Relaxed structures: Cmc21 SrBi2Ta2O9(100) on P4mm BaTiO3(100)

1 cell of SrBi2Ta2O9(100) on 2 of BaTiO3(100), with [001] along [011]; the film is strained by +3.4% and +1.8% in the plane and −1.7% along its normal. The learned potential PET-MAD placed the film on the substrate, for up to three pairs of terminations. DFT then relaxed up to 6 Å on each side of the interface, with the rest of the substrate held and the rest of the film rigid, and the same atoms of each slab alone.

The interface (10 Ba, 8 Bi, 66 O, 4 Sr, 8 Ta and 10 Ti atoms), relaxed in r2SCAN+rVV10:
106
Lattice="3.9762 4.0379 0 -3.9762 4.0379 0 0 0 57.6" pbc="T T F"
Ba 0.01 0.02 6.847
Ba 0.01 4.058 6.847
O -1.995 6.006 6.802
O 1.981 6.006 6.802
O -0.008 1.98 8.713
Ti -1.972 2.074 8.695
Ti 2.004 2.074 8.695
O -1.99 3.969 8.705
O 1.986 3.969 8.705
O -0.008 6.018 8.713
O -1.99 6.01 10.742
O 1.986 6.01 10.742
Ba 0.004 0.014 10.753
Ba 0.004 4.052 10.753
O 0 1.974 12.713
Ti -1.988 2.087 12.713
Ti 1.988 2.087 12.713
O -1.988 3.953 12.713
O 1.988 3.953 12.713
O 0 6.012 12.713
Ba 0 0.013 14.701
Ba 0 4.051 14.701
O -1.988 6.012 14.701
O 1.988 6.012 14.701
O 0 1.974 16.689
Ti -1.988 2.087 16.689
Ti 1.988 2.087 16.689
O -1.988 3.953 16.689
O 1.988 3.953 16.689
O 0 6.012 16.689
Ba 0 0.013 18.677
Ba 0 4.051 18.677
O -1.988 6.012 18.677
O 1.988 6.012 18.677
O 0.029 1.962 20.656
Ti -2.035 2.092 20.655
Ti 1.93 2.101 20.68
O -1.975 3.941 20.673
O 2.002 3.952 20.66
O 0.041 6.014 20.677
O 1.966 1.999 22.64
Ba -0.01 4.06 22.618
Ba 0.003 0.004 22.69
O 2.025 6 22.672
O -0.03 5.827 24.549
Ti -1.901 2.114 24.625
O -2.005 3.913 24.618
O -0.007 2 24.726
Ti 1.959 2.16 24.672
O 1.97 3.985 24.714
Bi 0.041 4.58 26.436
O -1.731 5.839 26.484
O 1.508 6.123 26.606
Bi -3.35 4.084 27.137
O -1.703 3.998 28.486
O 3.052 3.702 28.558
O 0.628 3.873 30.295
O -1.321 1.819 30.443
Ta -1.41 3.724 30.367
Ta 2.578 3.725 30.364
O -1.409 5.856 30.695
O -3.325 3.775 30.779
Sr 0.568 1.722 32.393
O -1.137 3.728 32.392
O 2.485 4.014 32.391
Sr 0.587 5.745 32.393
O -3.328 3.748 34.064
O -1.438 5.86 34.107
O -1.267 1.81 34.42
Ta -1.396 3.731 34.444
Ta 2.584 3.728 34.44
O 0.637 3.927 34.46
O 2.953 3.681 36.275
O -1.546 4.111 36.28
Bi 0.485 1.266 37.24
Bi 0.237 5.588 37.286
O -1.441 1.543 38.439
O 0.437 3.708 38.438
O -3.43 3.56 38.522
O -1.545 5.726 38.517
Bi -1.508 3.286 39.721
Bi 2.221 3.571 39.669
O 0.441 2.089 40.672
O 0.967 5.7 40.675
Ta 0.59 1.711 42.508
O -3.255 3.828 42.532
Ta 0.593 5.747 42.511
O -1.351 5.945 42.489
O 0.552 3.841 42.844
O -1.34 1.729 42.886
O 0.852 1.709 44.559
Sr -1.42 3.741 44.56
Sr 2.575 3.726 44.56
O 0.497 6.033 44.558
O -1.342 1.754 46.157
O 0.585 3.844 46.188
Ta 0.586 1.727 46.59
O -3.302 3.833 46.615
Ta 0.61 5.738 46.584
O -1.348 5.889 46.649
O 0.252 2.207 48.386
O 1.068 5.466 48.398
Bi 2.095 3.998 49.642
Bi -1.183 3.232 49.663
O -1.21 1.528 50.781
O 0.399 3.929 50.767

The strained slab of Cmc21 SrBi2Ta2O9(100) alone (8 Bi, 36 O, 4 Sr and 8 Ta atoms), relaxed in r2SCAN+rVV10:
56
Lattice="3.9762 4.0379 0 -3.9762 4.0379 0 0 0 38.4" pbc="T T F"
O -3.214 3.586 6.897
O -1.557 5.933 6.91
Bi 0.817 1.247 8.009
Bi 0.132 6.038 8.028
O 3.062 3.455 9.28
O -1.733 4.243 9.293
O 0.64 3.886 11.026
O -1.305 1.819 11.057
Ta 2.598 3.732 11.09
Ta -1.399 3.756 11.084
O -3.327 3.777 11.521
O -1.407 5.872 11.49
Sr 0.57 1.732 13.119
O -1.135 3.738 13.118
O 2.487 4.024 13.117
Sr 0.589 5.755 13.12
O -3.326 3.758 14.79
O -1.436 5.87 14.833
O -1.265 1.82 15.147
Ta -1.395 3.741 15.17
Ta 2.585 3.738 15.166
O 0.639 3.937 15.187
O 2.955 3.691 17.001
O -1.544 4.121 17.006
Bi 0.487 1.275 17.966
Bi 0.239 5.597 18.012
O -1.439 1.553 19.165
O -3.428 3.569 19.248
O 0.439 3.717 19.165
O -1.543 5.736 19.243
Bi -1.506 3.295 20.447
Bi 2.223 3.58 20.395
O 0.443 2.099 21.398
O 0.969 5.71 21.402
Ta 0.592 1.721 23.234
Ta 0.595 5.757 23.238
O -1.349 5.955 23.215
O -3.253 3.838 23.258
O -1.338 1.739 23.612
O 0.553 3.851 23.57
O 0.853 1.719 25.285
Sr 2.577 3.736 25.287
Sr -1.418 3.751 25.286
O 0.499 6.043 25.284
O -1.34 1.763 26.883
O 0.586 3.853 26.914
Ta 0.588 1.737 27.316
O -3.3 3.842 27.341
Ta 0.612 5.748 27.31
O -1.346 5.899 27.375
O 0.254 2.217 29.112
O 1.07 5.476 29.124
Bi -1.182 3.242 30.389
Bi 2.097 4.007 30.368
O -1.208 1.538 31.507
O 0.401 3.939 31.493

The interface (10 Ba, 8 Bi, 66 O, 4 Sr, 8 Ta and 10 Ti atoms), relaxed in r2SCAN+rVV10:
106
Lattice="3.9762 4.0379 0 -3.9762 4.0379 0 0 0 57.6" pbc="T T F"
O 0.096 1.929 6.615
O -1.941 3.887 6.636
O 2.035 3.887 6.636
O 0.096 5.967 6.615
Ti -2.064 2.096 6.747
Ti 1.912 2.096 6.747
Ba -0.019 4.047 8.547
Ba 3.957 4.047 8.547
O -1.966 6.004 8.627
O 2.011 6.004 8.627
O 0.048 1.962 10.615
Ti -2.057 2.101 10.632
Ti 1.919 2.101 10.632
O -1.969 3.935 10.617
O 2.007 3.935 10.617
O 0.048 6 10.615
Ba 0 0.013 12.6
Ba 0 4.051 12.6
O -1.988 6.012 12.6
O 1.988 6.012 12.6
O 0 1.974 14.588
Ti -1.988 2.087 14.588
Ti 1.988 2.087 14.588
O -1.988 3.953 14.588
O 1.988 3.953 14.588
O 0 6.012 14.588
Ba 0 0.013 16.576
Ba 0 4.051 16.576
O -1.988 6.012 16.576
O 1.988 6.012 16.576
O 0 1.974 18.565
Ti -1.988 2.087 18.565
Ti 1.988 2.087 18.565
O -1.988 3.953 18.565
O 1.988 3.953 18.565
O 0 6.012 18.565
O 1.998 6.013 20.509
Ba 0.01 0.019 20.555
Ba -0.005 4.044 20.55
O -2.001 6.01 20.578
Ti 2.015 2.093 22.468
O 2.002 3.936 22.52
O -0.035 6.01 22.524
O 0.048 1.979 22.625
Ti -2.007 2.069 22.632
O -1.985 3.992 22.623
O 1.891 5.905 24.397
Ba -0.017 3.994 24.529
Ba 0.04 0.063 24.571
O 2.159 2.197 24.865
O -1.898 3.99 26.468
O -0.072 2.007 26.58
Bi -2.045 5.989 27.011
Bi -1.462 2.699 28.04
O 0.054 4.026 28.748
O -3.095 4.489 28.807
O 2.423 4.268 30.547
Ta -3.556 4.405 30.593
Ta 0.405 4.394 30.606
O 0.492 6.311 30.619
O 0.377 2.28 30.938
O -1.526 4.351 31.036
Sr -1.613 2.365 32.641
O -3.671 4.111 32.639
O 0.659 4.397 32.64
Sr -1.594 6.418 32.641
O -1.532 4.378 34.312
O 0.358 2.265 34.355
O 2.433 4.199 34.708
Ta -3.573 4.397 34.688
Ta 0.399 4.394 34.692
O 0.529 6.315 34.668
O 0.25 4.014 36.528
O -3.203 4.445 36.522
Bi 2.033 2.538 37.534
Bi -1.695 2.822 37.487
O 2.233 4.418 38.686
O 0.355 6.582 38.687
O 0.251 2.399 38.765
O -1.634 4.566 38.769
Bi 0.041 0.517 39.917
Bi 0.288 4.84 39.969
O -1.739 1.999 40.919
O -1.213 6.464 40.923
O 0.445 2.181 42.737
Ta -1.59 2.376 42.756
O -1.46 4.297 42.779
Ta -1.588 6.416 42.759
O 2.347 4.285 43.092
O 0.456 6.397 43.133
O -1.329 2.378 44.807
Sr -3.582 4.399 44.808
Sr 0.375 4.384 44.808
O -1.683 6.13 44.806
O 2.38 4.282 46.435
O 0.454 6.372 46.404
Ta -1.594 2.36 46.838
Ta -1.571 6.425 46.832
O 0.448 2.237 46.897
O -1.506 4.293 46.863
O 2.047 5.918 48.634
O -1.113 6.697 48.645
Bi -0.085 0.09 49.89
Bi 0.612 4.893 49.911
O 2.195 4.196 51.015
O 0.585 6.598 51.029
